Relaxed structures from a DFT study of an adlayer of N(CH3)2 on Si-terminated TaSi2(10-12)

They can include metastable forms and reference structures, such as a clean host or a free molecule. Learned potentials proposed many of the starting structures, and made any amorphous part.

A slab (C20H60N10Si60Ta27), relaxed in rev-vdW-DF2 with the first 45 atoms held:
177
Lattice="14.3049 0 0 -4.6427 10.6756 0 0 0 25" pbc="T T F"
Si 10.787 1.638 6
Si 6.519 2.264 6.038
Si -0.298 5.197 6
Si 9.74 5.822 6.038
Si 2.923 8.755 6
Si -1.344 9.381 6.038
Si 13.721 0.529 6.488
Si 2.636 4.087 6.488
Si 5.857 7.646 6.488
Ta 8.317 0.564 6.88
Si 4.068 1.101 6.86
Ta 11.538 4.123 6.88
Si 7.289 4.66 6.86
Ta 0.454 7.681 6.88
Si 10.509 8.218 6.86
Ta 0.257 3.004 7.31
Ta 3.478 6.563 7.31
Ta 6.698 10.121 7.31
Ta 1.67 0.107 7.74
Ta 4.891 3.665 7.74
Ta 8.112 7.224 7.74
Si 9.069 3.049 7.759
Si -2.015 6.607 7.759
Si 1.205 10.166 7.759
Si 12.182 1.921 8.132
Si 1.098 5.48 8.132
Si 4.319 9.038 8.132
Si 6.761 2.045 8.581
Si 2.493 2.671 8.62
Si 9.981 5.604 8.581
Si 5.714 6.229 8.62
Si -1.103 9.162 8.581
Si 8.935 9.788 8.62
Si 9.695 0.936 9.069
Si -1.389 4.494 9.069
Si 1.831 8.053 9.069
Si 0.042 1.508 9.442
Si 3.263 5.067 9.442
Si 6.483 8.625 9.442
Ta 4.291 0.971 9.461
Ta 7.512 4.53 9.461
Ta 10.733 8.088 9.461
Ta 10.536 3.411 9.891
Ta -0.548 6.97 9.891
Ta 2.672 10.528 9.891
Ta 11.952 0.538 10.285
Si 5.063 3.466 10.306
Ta 0.869 4.092 10.293
Si 8.275 7.01 10.298
Ta 4.091 7.642 10.287
Si -2.796 10.59 10.314
Si 8.183 2.326 10.69
Si 11.419 5.835 10.688
Si 0.325 9.395 10.727
Si 12.779 3.088 11.163
Si 1.675 6.663 11.192
Si 4.918 10.202 11.152
Si 2.661 2.48 11.261
Si 5.928 6.048 11.308
Si 9.103 9.605 11.264
Si 5.708 1.338 11.734
Si -2.143 8.536 11.725
Si 8.941 4.904 11.816
Ta 3.515 5.032 11.939
Ta 0.291 1.426 11.97
Ta 6.739 8.563 11.979
Si 10.312 1.966 12.202
Si -0.709 5.467 12.156
Si 2.468 9.067 12.234
Ta 6.579 3.782 12.343
Ta 9.826 7.352 12.276
Ta 3.381 0.246 12.36
Ta 7.956 0.87 12.812
Si 12.153 0.517 12.887
Si 1.122 4.013 12.911
Ta 11.257 4.418 12.881
Si 4.316 7.581 12.872
Ta 0.101 7.931 12.935
Si 4.133 2.86 13.142
Si 7.539 6.403 13.202
Si -3.756 9.902 13.225
Si -2.229 6.754 13.576
Si 8.826 3.202 13.779
Si 5.339 10.021 13.834
Si 0.849 10.189 13.798
Si -1.141 2.735 13.874
Si 2.156 6.401 13.88
H 5.187 5.241 14.281
H 3.441 0.555 14.434
H 6.455 3.884 14.377
H 1.821 1.397 14.579
H 9.569 7.567 14.641
H 7.758 8.799 14.699
N 6.753 0.426 14.764
N 3.517 2.635 14.784
C 6.103 4.894 14.797
H 5.576 2.147 14.943
N 7.173 5.842 14.853
N -4.094 9.568 14.929
C 2.857 1.389 14.954
N 11.749 5.557 14.969
H -1.877 9.494 14.95
H -0.467 5.319 15.144
N 0.175 8.99 15.095
H 7.91 10.475 15.202
H 10.323 1.392 15.341
H 4.643 7.173 15.281
H 3.373 9.481 15.303
H 1.189 3.551 15.418
H 9.667 5.627 15.38
C 10.121 8.214 15.368
H -3.198 7.769 15.54
C 7.423 9.518 15.459
N 5.976 9.608 15.492
C 6.099 1.446 15.585
N -0.622 2.47 15.606
N 8.929 2.969 15.559
H 11.056 2.964 15.626
N 2.767 6.23 15.589
C -1.139 9.176 15.685
C 3.02 10.438 15.703
H 0.494 0.779 15.796
H 3.76 4.415 15.824
H 5.8 4.577 15.8
C -1.356 5.387 15.784
H 8.506 0.443 15.856
C 10.189 2.34 15.892
C 10.625 5.528 15.902
H 2.877 1.059 16.001
C 3.77 3.342 16.017
H 1.957 8.229 15.956
C 7.209 6.576 16.115
C 3.99 6.817 16.088
H 6.525 7.433 16.126
H -1.471 8.219 16.121
C -4.003 10.421 16.093
H 6.853 1.96 16.179
C 0.56 3.07 16.179
C 0.941 8.486 16.228
H 5.374 0.974 16.276
H 8.22 6.922 16.338
H 9.575 8.161 16.324
H 12.133 1.268 16.421
H -1.451 4.49 16.402
H 10.641 4.562 16.41
H 7.798 9.204 16.444
H 4.72 3.052 16.509
H 7.28 3.867 16.533
H 0.959 5.609 16.484
H -1.243 6.254 16.465
H -1.084 9.898 16.524
H 0.434 7.593 16.608
H -3.056 10.296 16.648
C 12.908 1.967 16.73
H 1.16 2.305 16.71
H 2.98 3.117 16.742
C 8.297 3.538 16.733
H 4.55 6.099 16.72
H 10.729 6.288 16.7
H 3.766 7.679 16.749
H 2.538 10.28 16.682
C 1.986 5.845 16.751
H 9.504 10.154 16.804
H 6.915 5.9 16.934
C 5.534 9.738 16.878
H 10.224 2.13 16.972
H 0.296 3.815 16.95
H 4.484 9.484 17.027
H 0.934 9.223 17.055
H 8.84 4.398 17.168
H 10.343 0.068 17.312
H 12.448 2.783 17.327
H 2.424 4.97 17.262
H 13.578 1.431 17.426
H 8.241 2.77 17.531
H 1.975 6.653 17.508
H 6.106 9.027 17.504

A slab (C24H72N12Si60Ta27), relaxed in rev-vdW-DF2 with the first 45 atoms held:
195
Lattice="14.3049 0 0 -4.6427 10.6756 0 0 0 25" pbc="T T F"
Si 10.787 1.638 6
Si 6.519 2.264 6.038
Si -0.298 5.197 6
Si 9.74 5.822 6.038
Si 2.923 8.755 6
Si -1.344 9.381 6.038
Si 13.721 0.529 6.488
Si 2.636 4.087 6.488
Si 5.857 7.646 6.488
Ta 8.317 0.564 6.88
Si 4.068 1.101 6.86
Ta 11.538 4.123 6.88
Si 7.289 4.66 6.86
Ta 0.454 7.681 6.88
Si 10.509 8.218 6.86
Ta 0.257 3.004 7.31
Ta 3.478 6.563 7.31
Ta 6.698 10.121 7.31
Ta 1.67 0.107 7.74
Ta 4.891 3.665 7.74
Ta 8.112 7.224 7.74
Si 9.069 3.049 7.759
Si -2.015 6.607 7.759
Si 1.205 10.166 7.759
Si 12.182 1.921 8.132
Si 1.098 5.48 8.132
Si 4.319 9.038 8.132
Si 6.761 2.045 8.581
Si 2.493 2.671 8.62
Si 9.981 5.604 8.581
Si 5.714 6.229 8.62
Si -1.103 9.162 8.581
Si 8.935 9.788 8.62
Si 9.695 0.936 9.069
Si -1.389 4.494 9.069
Si 1.831 8.053 9.069
Si 0.042 1.508 9.442
Si 3.263 5.067 9.442
Si 6.483 8.625 9.442
Ta 4.291 0.971 9.461
Ta 7.512 4.53 9.461
Ta 10.733 8.088 9.461
Ta 10.536 3.411 9.891
Ta -0.548 6.97 9.891
Ta 2.672 10.528 9.891
Si 5.044 3.43 10.324
Si 8.265 6.988 10.324
Si -2.819 10.547 10.324
Ta 11.957 0.565 10.392
Ta 0.873 4.124 10.392
Ta 4.094 7.682 10.392
Si 8.119 2.304 10.701
Si 11.34 5.862 10.701
Si 0.256 9.421 10.701
Si 2.633 2.429 11.239
Si 12.829 3.184 11.191
Si 5.854 5.987 11.239
Si 1.745 6.742 11.191
Si 9.075 9.546 11.239
Si 4.966 10.3 11.191
Si 5.683 1.31 11.792
Si 8.904 4.868 11.792
Si -2.18 8.427 11.791
Ta 0.257 1.334 11.888
Ta 3.478 4.892 11.889
Ta 6.699 8.451 11.889
Si 10.159 1.986 12.057
Si -0.925 5.545 12.058
Si 2.295 9.103 12.058
Ta 3.344 0.202 12.422
Ta 6.565 3.761 12.422
Ta 9.786 7.319 12.422
Ta 7.936 0.807 12.893
Ta 11.157 4.365 12.893
Ta 0.073 7.924 12.894
Si 12.257 1.594 13.048
Si 1.173 5.152 13.049
Si 4.393 8.71 13.048
Si 4.214 2.689 13.161
Si 7.434 6.247 13.161
Si -3.649 9.805 13.16
H 2.36 1.169 14.012
Si 8.902 3.205 13.986
H 5.582 4.728 14.014
Si -2.183 6.764 13.986
H 8.804 8.285 14.014
Si 1.039 10.322 13.986
H 0.874 2.099 14.229
H 4.093 5.656 14.228
H 7.313 9.213 14.225
H 2.221 3.278 14.369
H 5.441 6.834 14.367
H 8.661 10.39 14.363
N 11.356 0.515 14.491
H 6.662 3.349 14.532
N 0.271 4.075 14.493
H 9.883 6.907 14.533
N 3.492 7.633 14.493
H -1.2 10.47 14.533
Si -1.459 3.391 14.623
Si 1.761 6.949 14.623
Si 4.982 10.507 14.622
C 2.494 0.35 14.782
C 1.232 3.003 14.761
C 5.715 3.908 14.783
C 4.452 6.56 14.759
C 8.936 7.465 14.784
C 7.673 10.117 14.756
N 4.569 3.071 14.88
N 7.79 6.629 14.88
N -3.293 10.187 14.879
H 11.097 2.437 15.309
H 0.01 5.997 15.309
H 3.232 9.555 15.31
C 10.997 1.401 15.625
C -0.09 4.961 15.626
C 3.133 8.519 15.627
H 2.709 0.893 15.704
H -0.14 0.966 15.68
H 5.933 4.449 15.705
H 3.084 4.526 15.685
H 9.153 8.007 15.705
H 6.305 8.083 15.682
H 9.901 1.378 15.803
H 1.302 2.767 15.823
N 8.688 3.265 15.816
H -1.186 4.939 15.803
H 4.522 6.324 15.822
N -2.398 6.823 15.817
H 2.036 8.496 15.804
H 7.745 9.881 15.819
N 0.824 10.383 15.815
H 6.864 2.224 15.964
H 10.082 5.783 15.968
H -0.999 9.34 15.96
C 4.3 2.556 16.21
C 7.521 6.113 16.21
C -3.564 9.672 16.209
H 7.385 0.389 16.267
H 4.709 1.552 16.334
N -1.111 2.719 16.303
H 10.608 3.946 16.266
H 7.932 5.11 16.335
N 2.108 6.278 16.305
H -0.479 7.507 16.266
H -3.156 8.668 16.333
N 5.331 9.835 16.303
H 3.224 2.531 16.435
H 6.445 6.087 16.434
H 9.666 9.648 16.433
H 11.502 1.15 16.553
C -0.455 1.478 16.591
C 7.579 2.756 16.588
H 0.415 4.712 16.555
C 2.765 5.039 16.595
C 10.799 6.315 16.59
H 3.638 8.268 16.555
C 5.988 8.596 16.592
C -0.286 9.873 16.585
C 6.483 0.049 16.777
C 9.706 3.606 16.777
C -1.381 7.166 16.777
H 4.76 3.219 16.959
H 7.979 6.778 16.959
H -3.103 10.335 16.958
H 3.832 0.003 17.146
H 7.057 3.562 17.149
H 13.212 0.788 17.19
H 0.448 1.643 17.225
H 2.126 4.348 17.193
H 3.666 5.205 17.231
H 10.278 7.121 17.152
H 5.35 7.905 17.191
H 6.89 8.762 17.227
H 7.939 2.066 17.367
H 9.958 2.736 17.417
H 11.159 5.624 17.369
H -1.129 6.298 17.418
H 0.073 9.183 17.365
H 2.09 9.856 17.418
H 9.079 0.703 17.464
H 6.144 0.84 17.476
H 12.304 4.263 17.468
H 9.367 4.395 17.477
H 1.215 7.823 17.465
H -1.72 7.957 17.476
C 12.79 3.29 17.569
C 1.704 6.852 17.569
C 4.925 10.408 17.567
H 12.092 2.623 18.119
H 1.006 6.184 18.121
H 4.228 9.739 18.118
H -0.629 3.427 18.229
H 2.589 6.991 18.229
H 5.81 10.547 18.228

A slab (C24H72N12Si60Ta27), relaxed in rev-vdW-DF2 with the first 45 atoms held:
195
Lattice="14.3049 0 0 -4.6427 10.6756 0 0 0 25" pbc="T T F"
Si 10.787 1.638 6
Si 6.519 2.264 6.038
Si -0.298 5.197 6
Si 9.74 5.822 6.038
Si 2.923 8.755 6
Si -1.344 9.381 6.038
Si 13.721 0.529 6.488
Si 2.636 4.087 6.488
Si 5.857 7.646 6.488
Ta 8.317 0.564 6.88
Si 4.068 1.101 6.86
Ta 11.538 4.123 6.88
Si 7.289 4.66 6.86
Ta 0.454 7.681 6.88
Si 10.509 8.218 6.86
Ta 0.257 3.004 7.31
Ta 3.478 6.563 7.31
Ta 6.698 10.121 7.31
Ta 1.67 0.107 7.74
Ta 4.891 3.665 7.74
Ta 8.112 7.224 7.74
Si 9.069 3.049 7.759
Si -2.015 6.607 7.759
Si 1.205 10.166 7.759
Si 12.182 1.921 8.132
Si 1.098 5.48 8.132
Si 4.319 9.038 8.132
Si 6.761 2.045 8.581
Si 2.493 2.671 8.62
Si 9.981 5.604 8.581
Si 5.714 6.229 8.62
Si -1.103 9.162 8.581
Si 8.935 9.788 8.62
Si 9.695 0.936 9.069
Si -1.389 4.494 9.069
Si 1.831 8.053 9.069
Si 0.042 1.508 9.442
Si 3.263 5.067 9.442
Si 6.483 8.625 9.442
Ta 4.291 0.971 9.461
Ta 7.512 4.53 9.461
Ta 10.733 8.088 9.461
Ta 10.536 3.411 9.891
Ta -0.548 6.97 9.891
Ta 2.672 10.528 9.891
Si 5.045 3.429 10.324
Si 8.265 6.988 10.324
Si -2.819 10.546 10.324
Ta 11.957 0.565 10.392
Ta 0.873 4.123 10.392
Ta 4.094 7.681 10.392
Si 8.12 2.303 10.701
Si 11.341 5.862 10.701
Si 0.256 9.42 10.701
Si 2.635 2.43 11.24
Si 12.83 3.183 11.191
Si 5.855 5.988 11.239
Si 1.745 6.742 11.191
Si 9.076 9.547 11.239
Si 4.966 10.3 11.191
Si 5.684 1.31 11.792
Si 8.905 4.868 11.792
Si -2.179 8.427 11.792
Ta 0.259 1.334 11.889
Ta 3.48 4.893 11.889
Ta 6.701 8.451 11.888
Si 10.16 1.986 12.057
Si -0.924 5.545 12.057
Si 2.296 9.103 12.057
Ta 3.345 0.202 12.421
Ta 6.565 3.761 12.421
Ta 9.786 7.319 12.421
Ta 7.938 0.806 12.894
Ta 11.158 4.365 12.894
Ta 0.074 7.923 12.894
Si 12.258 1.592 13.047
Si 1.174 5.151 13.047
Si 4.395 8.71 13.047
Si 4.215 2.688 13.161
Si 7.436 6.246 13.161
Si -3.648 9.805 13.161
H 2.366 1.167 14.017
Si 8.904 3.203 13.987
H 5.586 4.726 14.018
Si -2.18 6.762 13.987
H 8.808 8.284 14.017
Si 1.041 10.32 13.987
H 0.877 2.097 14.225
H 4.099 5.657 14.223
H 7.319 9.213 14.225
H 2.223 3.276 14.361
H 5.444 6.837 14.363
H 8.665 10.393 14.362
N 11.357 0.514 14.491
H 6.665 3.348 14.534
N 0.273 4.073 14.491
H 9.886 6.904 14.533
N 3.494 7.632 14.491
H -1.198 10.464 14.534
Si -1.456 3.387 14.621
Si 1.765 6.946 14.621
Si 4.985 10.505 14.622
C 2.497 0.346 14.786
C 1.235 3.002 14.756
C 5.718 3.905 14.786
C 4.456 6.56 14.756
C 8.939 7.462 14.785
C 7.676 10.118 14.756
N 4.572 3.068 14.88
N 7.792 6.626 14.88
N -3.291 10.185 14.88
H 11.1 2.435 15.312
H 0.015 5.994 15.312
H 3.235 9.553 15.312
C 10.999 1.399 15.626
C -0.085 4.958 15.626
C 3.135 8.516 15.626
H 2.713 0.886 15.709
H -0.134 0.964 15.678
H 5.934 4.445 15.709
H 3.088 4.523 15.678
H 9.156 8.002 15.707
H 6.309 8.082 15.679
H 9.903 1.377 15.805
H 1.308 2.766 15.818
N 8.691 3.264 15.818
H -1.181 4.937 15.805
H 4.527 6.323 15.818
N -2.393 6.823 15.818
H 2.039 8.495 15.806
H 7.748 9.882 15.818
N 0.828 10.381 15.818
H 6.866 2.224 15.969
H 10.088 5.782 15.969
H -0.997 9.341 15.969
C 4.301 2.553 16.21
C 7.521 6.112 16.21
C -3.563 9.67 16.209
H 7.389 0.39 16.265
H 4.71 1.549 16.335
N -1.107 2.717 16.302
H 10.611 3.947 16.265
H 7.932 5.108 16.335
N 2.113 6.274 16.301
H -0.474 7.507 16.265
H -3.153 8.666 16.335
N 5.334 9.833 16.302
H 3.225 2.527 16.432
H 6.446 6.086 16.433
H 9.666 9.644 16.432
H 11.506 1.147 16.554
C -0.448 1.478 16.588
C 7.584 2.755 16.591
H 0.421 4.706 16.554
C 2.773 5.036 16.589
C 10.805 6.313 16.591
H 3.642 8.265 16.554
C 5.993 8.595 16.589
C -0.279 9.872 16.591
C 6.489 0.048 16.777
C 9.71 3.606 16.777
C -1.375 7.165 16.777
H 4.759 3.216 16.96
H 7.98 6.777 16.959
H -3.105 10.334 16.959
H 3.843 0.001 17.156
H 13.22 0.787 17.189
H 0.455 1.644 17.221
H 7.064 3.561 17.156
H 2.135 4.345 17.189
H 3.676 5.202 17.222
H 10.284 7.119 17.155
H 5.356 7.904 17.189
H 6.896 8.761 17.223
H 7.945 2.063 17.368
H 9.963 2.737 17.416
H 11.166 5.622 17.369
H -1.122 6.296 17.417
H 0.082 9.179 17.368
H 2.099 9.855 17.416
H 9.084 0.7 17.467
H 6.149 0.838 17.477
H 12.306 4.259 17.468
H 9.371 4.395 17.478
H 1.221 7.817 17.467
H -1.714 7.955 17.477
C 12.795 3.288 17.567
C 1.71 6.846 17.567
C 4.93 10.405 17.567
H 12.099 2.619 18.119
H 1.014 6.176 18.119
H 4.234 9.735 18.119
H -0.624 3.427 18.226
H 2.597 6.985 18.226
H 5.816 10.543 18.227

A slab (C24H72N12Si60Ta27), relaxed in rev-vdW-DF2 with the first 45 atoms held:
195
Lattice="14.3049 0 0 -4.6427 10.6756 0 0 0 25" pbc="T T F"
Si 10.787 1.638 6
Si 6.519 2.264 6.038
Si -0.298 5.197 6
Si 9.74 5.822 6.038
Si 2.923 8.755 6
Si -1.344 9.381 6.038
Si 13.721 0.529 6.488
Si 2.636 4.087 6.488
Si 5.857 7.646 6.488
Ta 8.317 0.564 6.88
Si 4.068 1.101 6.86
Ta 11.538 4.123 6.88
Si 7.289 4.66 6.86
Ta 0.454 7.681 6.88
Si 10.509 8.218 6.86
Ta 0.257 3.004 7.31
Ta 3.478 6.563 7.31
Ta 6.698 10.121 7.31
Ta 1.67 0.107 7.74
Ta 4.891 3.665 7.74
Ta 8.112 7.224 7.74
Si 9.069 3.049 7.759
Si -2.015 6.607 7.759
Si 1.205 10.166 7.759
Si 12.182 1.921 8.132
Si 1.098 5.48 8.132
Si 4.319 9.038 8.132
Si 6.761 2.045 8.581
Si 2.493 2.671 8.62
Si 9.981 5.604 8.581
Si 5.714 6.229 8.62
Si -1.103 9.162 8.581
Si 8.935 9.788 8.62
Si 9.695 0.936 9.069
Si -1.389 4.494 9.069
Si 1.831 8.053 9.069
Si 0.042 1.508 9.442
Si 3.263 5.067 9.442
Si 6.483 8.625 9.442
Ta 4.291 0.971 9.461
Ta 7.512 4.53 9.461
Ta 10.733 8.088 9.461
Ta 10.536 3.411 9.891
Ta -0.548 6.97 9.891
Ta 2.672 10.528 9.891
Si 5.045 3.43 10.324
Si 8.265 6.988 10.324
Si -2.819 10.546 10.324
Ta 11.958 0.565 10.392
Ta 0.873 4.123 10.392
Ta 4.094 7.682 10.392
Si 8.119 2.304 10.701
Si 11.34 5.862 10.701
Si 0.256 9.421 10.701
Si 2.634 2.429 11.239
Si 12.83 3.183 11.191
Si 5.855 5.987 11.24
Si 1.746 6.742 11.191
Si 9.076 9.546 11.239
Si 4.966 10.3 11.191
Si 5.684 1.31 11.791
Si 8.905 4.867 11.792
Si -2.179 8.426 11.791
Ta 0.258 1.333 11.889
Ta 3.479 4.892 11.889
Ta 6.7 8.45 11.889
Si 10.159 1.986 12.057
Si -0.925 5.544 12.057
Si 2.296 9.102 12.057
Ta 3.345 0.202 12.422
Ta 6.566 3.76 12.422
Ta 9.787 7.318 12.422
Ta 7.937 0.806 12.893
Ta 11.158 4.364 12.893
Ta 0.074 7.923 12.893
Si 12.257 1.591 13.047
Si 1.174 5.151 13.047
Si 4.394 8.708 13.047
Si 4.215 2.688 13.16
Si 7.436 6.247 13.161
Si -3.648 9.804 13.16
H 2.364 1.166 14.016
Si 8.904 3.202 13.988
H 5.584 4.725 14.015
Si -2.18 6.762 13.985
H 8.808 8.284 14.016
Si 1.04 10.321 13.985
H 0.875 2.096 14.221
H 4.095 5.655 14.226
H 7.315 9.21 14.221
H 2.222 3.274 14.363
H 5.442 6.832 14.365
H 8.663 10.388 14.361
N 11.357 0.512 14.489
H 6.665 3.347 14.533
N 0.273 4.072 14.49
H 9.886 6.904 14.533
N 3.493 7.632 14.492
H -1.199 10.463 14.533
Si -1.457 3.387 14.622
Si 1.762 6.947 14.623
Si 4.984 10.505 14.621
C 2.497 0.345 14.784
C 1.233 2.999 14.755
C 5.717 3.905 14.784
C 4.453 6.558 14.758
C 8.94 7.462 14.784
C 7.674 10.114 14.753
N 4.571 3.068 14.88
N 7.792 6.627 14.88
N -3.291 10.183 14.879
H 11.1 2.433 15.309
H 0.013 5.993 15.31
H 3.233 9.553 15.31
C 10.999 1.397 15.624
C -0.086 4.956 15.625
C 3.133 8.517 15.626
H 2.713 0.885 15.707
H -0.136 0.961 15.676
H 5.934 4.446 15.706
H 3.084 4.522 15.68
H 9.157 8.003 15.706
H 6.307 8.081 15.681
H 9.903 1.375 15.803
H 1.304 2.76 15.817
N 8.691 3.262 15.82
H -1.182 4.934 15.804
H 4.525 6.322 15.82
N -2.393 6.82 15.816
H 2.037 8.494 15.804
H 7.746 9.876 15.816
N 0.826 10.381 15.815
H 6.863 2.228 15.971
H 10.09 5.776 15.964
H -0.996 9.337 15.964
C 4.3 2.552 16.209
C 7.524 6.112 16.211
C -3.561 9.667 16.209
H 7.386 0.392 16.262
H 4.707 1.547 16.332
N -1.107 2.714 16.302
H 10.612 3.94 16.269
H 7.938 5.11 16.336
N 2.111 6.275 16.304
H -0.474 7.503 16.265
H -3.153 8.662 16.332
N 5.331 9.833 16.302
H 3.225 2.529 16.433
H 6.449 6.082 16.434
H 9.668 9.643 16.434
H 11.505 1.145 16.552
C -0.451 1.473 16.587
C 7.581 2.759 16.593
H 0.42 4.705 16.553
C 2.768 5.034 16.59
C 10.805 6.309 16.588
H 3.64 8.267 16.554
C 5.989 8.594 16.591
C -0.281 9.87 16.587
C 6.486 0.05 16.774
C 9.711 3.601 16.78
C -1.375 7.162 16.776
H 4.761 3.214 16.959
H 7.981 6.778 16.96
H -3.1 10.329 16.959
H 13.216 0.782 17.186
H 0.452 1.636 17.221
H 7.062 3.567 17.154
H 2.13 4.344 17.189
H 3.671 5.198 17.224
H 10.282 7.113 17.151
H 5.351 7.903 17.19
H 6.891 8.76 17.226
H -0.803 10.674 17.151
H 7.939 2.068 17.374
H 9.96 2.732 17.42
H 11.166 5.617 17.366
H -1.123 6.294 17.417
H 0.081 9.179 17.365
H 2.097 9.857 17.415
H 9.08 0.701 17.462
H 6.146 0.839 17.474
H 12.31 4.256 17.469
H 9.373 4.392 17.48
H 1.223 7.818 17.469
H -1.715 7.953 17.476
C 12.796 3.284 17.568
C 1.709 6.846 17.57
C 4.926 10.406 17.565
H 12.098 2.616 18.119
H 1.011 6.178 18.12
H 4.23 9.737 18.117
H -0.622 3.419 18.227
H 2.595 6.982 18.229
H 5.811 10.547 18.226

A slab (C24H72N12Si60Ta27), relaxed in rev-vdW-DF2 with the first 45 atoms held:
195
Lattice="14.3049 0 0 -4.6427 10.6756 0 0 0 25" pbc="T T F"
Si 10.787 1.638 6
Si 6.519 2.264 6.038
Si -0.298 5.197 6
Si 9.74 5.822 6.038
Si 2.923 8.755 6
Si -1.344 9.381 6.038
Si 13.721 0.529 6.488
Si 2.636 4.087 6.488
Si 5.857 7.646 6.488
Ta 8.317 0.564 6.88
Si 4.068 1.101 6.86
Ta 11.538 4.123 6.88
Si 7.289 4.66 6.86
Ta 0.454 7.681 6.88
Si 10.509 8.218 6.86
Ta 0.257 3.004 7.31
Ta 3.478 6.563 7.31
Ta 6.698 10.121 7.31
Ta 1.67 0.107 7.74
Ta 4.891 3.665 7.74
Ta 8.112 7.224 7.74
Si 9.069 3.049 7.759
Si -2.015 6.607 7.759
Si 1.205 10.166 7.759
Si 12.182 1.921 8.132
Si 1.098 5.48 8.132
Si 4.319 9.038 8.132
Si 6.761 2.045 8.581
Si 2.493 2.671 8.62
Si 9.981 5.604 8.581
Si 5.714 6.229 8.62
Si -1.103 9.162 8.581
Si 8.935 9.788 8.62
Si 9.695 0.936 9.069
Si -1.389 4.494 9.069
Si 1.831 8.053 9.069
Si 0.042 1.508 9.442
Si 3.263 5.067 9.442
Si 6.483 8.625 9.442
Ta 4.291 0.971 9.461
Ta 7.512 4.53 9.461
Ta 10.733 8.088 9.461
Ta 10.536 3.411 9.891
Ta -0.548 6.97 9.891
Ta 2.672 10.528 9.891
Ta 11.95 0.535 10.314
Si 5.044 3.426 10.312
Si 8.27 7.009 10.327
Si -2.818 10.541 10.322
Ta 0.868 4.125 10.366
Ta 4.082 7.671 10.369
Si 8.188 2.285 10.726
Si 11.329 5.881 10.698
Si 0.259 9.421 10.697
Si 2.619 2.412 11.219
Si 1.75 6.741 11.175
Si 9.128 9.54 11.189
Si 4.943 10.283 11.175
Si 12.809 3.108 11.256
Si 5.844 6.011 11.251
Si 5.71 1.291 11.786
Si 8.892 4.878 11.76
Si -2.203 8.435 11.791
Ta 3.484 4.882 11.879
Ta 6.757 8.54 11.911
Ta 0.229 1.325 11.978
Si -0.941 5.549 12.03
Si 2.32 9.079 12.051
Si 10.333 1.937 12.154
Ta 3.35 0.188 12.403
Ta 6.558 3.759 12.382
Ta 9.782 7.318 12.447
Ta 11.137 4.434 12.845
Si 12.177 0.335 12.927
Ta 7.967 0.763 12.893
Ta 0.064 7.921 12.867
Si 1.166 5.094 12.962
Si 4.42 8.696 13.039
Si 4.225 2.654 13.133
Si 7.416 6.266 13.141
Si -3.695 9.79 13.211
Si 8.882 3.186 13.836
H 2.426 1.085 14.045
H 2.253 3.154 14.043
H 5.577 4.7 14.005
Si -2.173 6.759 14.008
Si 1.086 10.283 13.974
H 0.926 1.927 14.089
Si 12.982 2.931 14.082
H 4.069 5.582 14.123
H 8.81 8.286 14.068
N 0.308 3.93 14.239
H 5.401 6.776 14.344
N 3.44 7.543 14.434
C 1.296 2.893 14.519
H 6.672 3.319 14.46
H 9.821 6.807 14.544
H -1.114 10.386 14.501
Si 1.713 6.859 14.586
N 11.323 0.289 14.698
C 5.728 3.864 14.748
C 4.402 6.477 14.692
C 2.584 0.25 14.789
N 4.595 3.012 14.849
C 8.912 7.424 14.805
Si 4.929 10.388 14.774
N 7.705 6.664 14.874
N -3.183 10.065 14.908
H 8.649 10.277 15.023
H 11.06 2.386 15.083
H -0.011 5.811 15.107
H 7.377 9.033 15.086
H 3.181 9.452 15.273
C -0.139 4.762 15.367
C 7.634 10.052 15.37
H -1.224 4.693 15.469
C 10.916 1.419 15.572
H 1.443 2.724 15.584
N 8.645 3.301 15.632
H 2.966 4.412 15.559
C 3.08 8.41 15.575
H 0.267 0.834 15.718
H 2.816 0.78 15.713
H 9.808 1.404 15.707
H 5.965 4.375 15.68
H 4.441 6.194 15.746
H 9.164 7.914 15.747
H 1.981 8.404 15.748
H 6.93 2.092 15.798
N 0.875 10.316 15.804
N -1.051 2.437 15.932
N -2.328 6.74 15.859
H 5.953 7.969 15.915
H -0.894 9.174 15.902
H 10.488 4.153 15.971
C 4.325 2.493 16.178
H 10.021 6.007 16.184
C 7.423 6.109 16.188
H -0.336 7.279 16.213
H 7.446 0.291 16.286
H 4.729 1.485 16.302
H 0.357 4.512 16.3
H 7.808 5.093 16.281
N 2.047 6.167 16.256
C -3.407 9.575 16.257
H 3.25 2.473 16.404
C 7.621 2.664 16.418
H 6.348 6.093 16.411
H -2.871 8.642 16.429
C -0.177 1.452 16.493
C 9.658 3.735 16.547
C 2.68 4.904 16.491
H 3.572 8.15 16.503
H 9.834 9.42 16.47
C -0.217 9.733 16.549
N 5.186 9.821 16.512
H 7.586 10.168 16.456
H 11.373 1.337 16.55
C 10.877 6.376 16.729
H 12.06 3.964 16.816
C -1.219 6.945 16.759
C 5.729 8.527 16.825
C 1.884 10.652 16.779
H 4.79 3.153 16.928
H 7.058 3.397 17.037
H 7.894 6.741 16.959
H -3.051 10.325 16.983
H 0.647 1.916 17.095
H 8.074 1.978 17.148
C 12.724 3.144 17.08
H 2.041 4.214 17.09
H 3.603 5.032 17.103
H -0.784 10.496 17.124
H 13.598 0.8 17.222
H 10.025 2.904 17.176
H 9.277 4.487 17.264
H -0.984 6.015 17.311
H 0.171 9.043 17.313
H 11.19 5.594 17.445
H 10.555 7.233 17.361
H 6.67 8.616 17.411
H 2.112 9.782 17.426
H 6.195 0.782 17.467
H -1.465 7.699 17.534
H 1.292 7.724 17.504
H 5.053 7.913 17.465
H 9.227 0.851 17.635
C 1.753 6.736 17.555
H -0.757 3.566 17.697
H 12.169 2.465 17.767
C 4.93 10.499 17.762
H 1.075 6.08 18.141
H 2.686 6.836 18.154
H 4.176 9.963 18.379
H 5.861 10.541 18.372
